Relaxed structures: Rb4HfS4

In Rb4HfS4, every S atom was replaced by O, Se or Te. Each began in the structure of Rb4HfS4, and the atoms and the lattice relaxed within its symmetry.

Rb4HfO4 (I-42m), unstable to distortion according to a learned potential, relaxed in PBEsol (VASP):
{"group": "I-42m", "cell": {"a": 6.757, "c": 11.4}, "sites": [["Hf", "2a", 0, 0, 0], ["O", "8i", 0.1664, 0.1664, 0.8998], ["Rb", "4c", 0, 0.5, 0], ["Rb", "4e", 0, 0, 0.2979]]}

Rb4HfO4 (I-42m), unstable to distortion according to a learned potential, relaxed in r2SCAN (VASP):
{"group": "I-42m", "cell": {"a": 6.806, "c": 11.263}, "sites": [["Hf", "2a", 0, 0, 0], ["O", "8i", 0.1656, 0.1656, 0.8991], ["Rb", "4c", 0, 0.5, 0], ["Rb", "4e", 0, 0, 0.304]]}

Rb4HfSe4 (I-42m), unstable to distortion according to a learned potential, relaxed in PBEsol (VASP):
{"group": "I-42m", "cell": {"a": 8.012, "c": 13.616}, "sites": [["Hf", "2a", 0, 0, 0], ["Rb", "4c", 0, 0.5, 0], ["Rb", "4e", 0, 0, 0.2999], ["Se", "8i", 0.1806, 0.1806, 0.8924]]}

Rb4HfSe4 (I-42m), unstable to distortion according to a learned potential, relaxed in r2SCAN (VASP):
{"group": "I-42m", "cell": {"a": 8.107, "c": 13.628}, "sites": [["Hf", "2a", 0, 0, 0], ["Rb", "4c", 0, 0.5, 0], ["Rb", "4e", 0, 0, 0.3031], ["Se", "8i", 0.1792, 0.1792, 0.8925]]}

Rb4HfTe4 (I-42m), unstable to distortion according to a learned potential, relaxed in HSE06 (VASP) (doubtful: two programs disagree under PBEsol):
{"group": "I-42m", "cell": {"a": 8.598, "c": 14.768}, "sites": [["Hf", "2a", 0, 0, 0], ["Rb", "4c", 0, 0.5, 0], ["Rb", "4e", 0, 0, 0.2983], ["Te", "8i", 0.1827, 0.1827, 0.8916]]}

Rb4HfTe4 (I-42m), unstable to distortion according to a learned potential, relaxed in PBEsol (VASP) (doubtful: two programs disagree under PBEsol):
{"group": "I-42m", "cell": {"a": 8.477, "c": 14.365}, "sites": [["Hf", "2a", 0, 0, 0], ["Rb", "4c", 0, 0.5, 0], ["Rb", "4e", 0, 0, 0.303], ["Te", "8i", 0.1848, 0.1848, 0.8889]]}

Rb4HfTe4 (I-42m), unstable to distortion according to a learned potential, relaxed in r2SCAN (VASP) (doubtful: two programs disagree under PBEsol):
{"group": "I-42m", "cell": {"a": 8.597, "c": 14.426}, "sites": [["Hf", "2a", 0, 0, 0], ["Rb", "4c", 0, 0.5, 0], ["Rb", "4e", 0, 0, 0.3056], ["Te", "8i", 0.1834, 0.1834, 0.8892]]}

Rb4HfSe4 (I-42m), held on the lattice of Rb4HfS4, relaxed in HSE06 (VASP):
{"group": "I-42m", "cell": {"a": 7.849, "c": 13.466}, "sites": [["Hf", "2a", 0, 0, 0], ["Rb", "4c", 0, 0.5, 0], ["Rb", "4e", 0, 0, 0.3075], ["Se", "8i", 0.182, 0.182, 0.8889]]}

Rb4HfSe4 (I-42m), held on the lattice of Rb4HfS4, relaxed in PBEsol (VASP):
{"group": "I-42m", "cell": {"a": 7.751, "c": 13.169}, "sites": [["Hf", "2a", 0, 0, 0], ["Rb", "4c", 0, 0.5, 0], ["Rb", "4e", 0, 0, 0.311], ["Se", "8i", 0.1837, 0.1837, 0.8862]]}

Rb4HfSe4 (I-42m), held on the lattice of Rb4HfS4, relaxed in r2SCAN (VASP):
{"group": "I-42m", "cell": {"a": 7.844, "c": 13.166}, "sites": [["Hf", "2a", 0, 0, 0], ["Rb", "4c", 0, 0.5, 0], ["Rb", "4e", 0, 0, 0.3142], ["Se", "8i", 0.1825, 0.1825, 0.8864]]}
